Relaxed surfaces of ZrCoGaAl4 (P4/mmm)

Miller indices refer to the conventional cell with roughly a = 4.0 Å, c = 6.7 Å. A slab's termination, or an adsorbate's site, needn't be the most stable one. Unless it was free, the lattice is the bulk crystal's, which may come from another functional.

A (001) slab (16 Al, 4 Co, 4 Ga and 4 Zr atoms), relaxed in r2SCAN with the first 10 atoms held:
28
Lattice="5.7714 0 0 0 5.7714 0 0 0 26.2766" pbc="T T F"
Co 0 0 10.83
Co 2.886 2.886 10.83
Al 1.443 1.443 12.116
Al 4.329 1.443 12.116
Al 1.443 4.329 12.116
Al 4.329 4.329 12.116
Zr 0 0 14.161
Ga 2.886 0 14.161
Ga 0 2.886 14.161
Zr 2.886 2.886 14.161
Ga 2.886 0 7.481
Ga 0 2.886 7.481
Zr 0 0 7.604
Zr 2.886 2.886 7.604
Al 1.442 1.443 9.536
Al 4.328 1.442 9.536
Al 1.443 4.329 9.536
Al 4.329 4.328 9.536
Al 1.567 1.319 16.262
Al 4.452 1.567 16.262
Al 1.319 4.205 16.262
Al 4.205 4.452 16.262
Co 0 0 17.509
Co 2.886 2.886 17.509
Al 3.921 1.035 18.74
Al 1.035 1.851 18.74
Al 4.736 3.921 18.74
Al 1.851 4.736 18.74

A (112) slab (20 Al, 5 Co, 5 Ga and 5 Zr atoms), relaxed in r2SCAN:
35
Lattice="5.7714 0 0 0 8.8134 0 0 0 24.2214" pbc="T T F"
Al 1.443 2.448 7.39
Al 4.328 2.448 7.39
Ga 2.886 5.043 7.576
Al 1.443 7.526 7.764
Al 4.328 7.526 7.764
Co 2.886 0.659 7.875
Zr 0 4.976 7.858
Al 1.425 0.595 9.63
Al 4.346 0.595 9.63
Ga 0 3.118 9.924
Zr 2.886 3.113 9.994
Co 0 7.516 9.955
Al 1.484 5.649 10.133
Al 4.287 5.649 10.133
Al 1.434 7.563 11.854
Al 4.337 7.563 11.854
Zr 0 1.255 12.111
Ga 2.886 1.255 12.111
Co 2.886 5.662 12.111
Al 1.434 3.76 12.367
Al 4.337 3.76 12.367
Al 1.484 5.674 14.088
Al 4.287 5.674 14.088
Zr 2.886 8.21 14.228
Co 0 3.808 14.267
Ga 0 8.205 14.298
Al 1.425 1.915 14.591
Al 4.346 1.915 14.591
Co 2.886 1.85 16.347
Zr 0 6.347 16.364
Al 1.443 3.797 16.458
Al 4.328 3.797 16.458
Ga 2.886 6.28 16.646
Al 1.443 0.061 16.831
Al 4.328 0.061 16.831

A (113) slab (48 Al, 12 Co, 12 Ga and 12 Zr atoms), relaxed in r2SCAN:
84
Lattice="5.7714 0 0 0 21.846 0 0 0 25.5583" pbc="T T F"
Ga 2.886 0.202 7.533
Zr 0 0.096 7.686
Al 1.449 2.518 8.083
Al 4.322 2.518 8.083
Al 1.371 13.458 8.252
Al 4.401 13.458 8.252
Al 1.456 17.162 8.315
Al 4.315 17.162 8.315
Al 1.447 6.177 8.436
Al 4.325 6.177 8.436
Co 0 15.341 8.528
Co 2.886 4.37 8.607
Ga 2.886 8.63 9.134
Ga 0 19.529 9.097
Zr 2.886 19.578 9.233
Zr 0 8.492 9.373
Al 1.42 10.958 9.753
Al 4.352 10.958 9.753
Al 1.485 0.139 10.002
Al 4.286 0.139 10.002
Co 2.886 12.926 10.001
Co 0 1.999 10.201
Al 1.426 3.92 10.298
Al 4.345 3.92 10.298
Al 1.466 14.939 10.277
Al 4.305 14.939 10.277
Zr 0 17.297 11
Ga 2.886 17.328 10.99
Ga 0 6.327 11.087
Zr 2.886 6.319 11.172
Al 1.482 8.76 11.748
Al 4.29 8.76 11.748
Al 1.428 19.686 11.731
Al 4.344 19.686 11.731
Co 0 10.641 11.875
Al 1.452 12.521 11.882
Al 4.319 12.521 11.882
Co 2.886 21.58 11.921
Al 1.438 1.656 12.072
Al 4.333 1.656 12.072
Ga 0 14.999 12.726
Zr 2.886 14.97 12.744
Ga 2.886 4.048 12.832
Zr 0 4.077 12.815
Al 1.448 17.391 13.487
Al 4.324 17.391 13.487
Co 0 19.313 13.637
Al 1.434 6.526 13.676
Al 4.338 6.526 13.676
Co 2.886 8.406 13.683
Al 1.404 10.287 13.81
Al 4.367 10.287 13.81
Al 1.458 21.207 13.827
Al 4.313 21.207 13.827
Zr 0 12.728 14.386
Ga 2.886 12.72 14.472
Ga 0 1.719 14.568
Zr 2.886 1.749 14.559
Al 1.419 4.107 15.281
Al 4.352 4.107 15.281
Al 1.46 15.127 15.26
Al 4.312 15.127 15.26
Co 2.886 17.048 15.357
Co 0 6.121 15.557
Al 1.401 18.908 15.556
Al 4.371 18.908 15.556
Al 1.466 8.089 15.806
Al 4.305 8.089 15.806
Zr 2.886 10.554 16.185
Zr 0 21.315 16.325
Ga 0 10.417 16.424
Ga 2.886 21.363 16.461
Co 2.886 3.706 17.03
Co 0 14.677 16.951
Al 1.439 12.87 17.122
Al 4.332 12.87 17.122
Al 1.43 1.885 17.244
Al 4.342 1.885 17.244
Al 1.515 5.588 17.307
Al 4.256 5.588 17.307
Al 1.436 16.529 17.476
Al 4.335 16.529 17.476
Zr 2.886 18.951 17.872
Ga 0 18.844 18.025

A (100) slab (16 Al, 4 Co, 4 Ga and 4 Zr atoms), relaxed in r2SCAN with the first 14 atoms held:
28
Lattice="4.081 0 0 0 6.6609 0 0 0 29.2834" pbc="T T F"
Zr 0 0 11.581
Al 2.04 2.045 11.581
Co 0 3.33 11.581
Al 2.04 4.616 11.581
Ga 2.04 0 13.621
Al 0 2.045 13.621
Al 0 4.616 13.621
Zr 0 0 15.662
Al 2.04 2.045 15.662
Co 0 3.33 15.662
Al 2.04 4.616 15.662
Ga 2.04 0 17.702
Al 0 2.045 17.702
Al 0 4.616 17.702
Al 2.04 2.027 7.373
Al 2.04 4.634 7.373
Zr 0 0 7.621
Co 0 3.33 7.565
Ga 2.04 0 9.529
Al 0 2.058 9.525
Al 0 4.603 9.525
Zr 0 0 19.624
Al 2.04 2.023 19.829
Co 0 3.33 19.791
Al 2.04 4.638 19.829
Al 0 1.927 21.821
Al 0 4.734 21.821
Ga 2.04 0 21.871
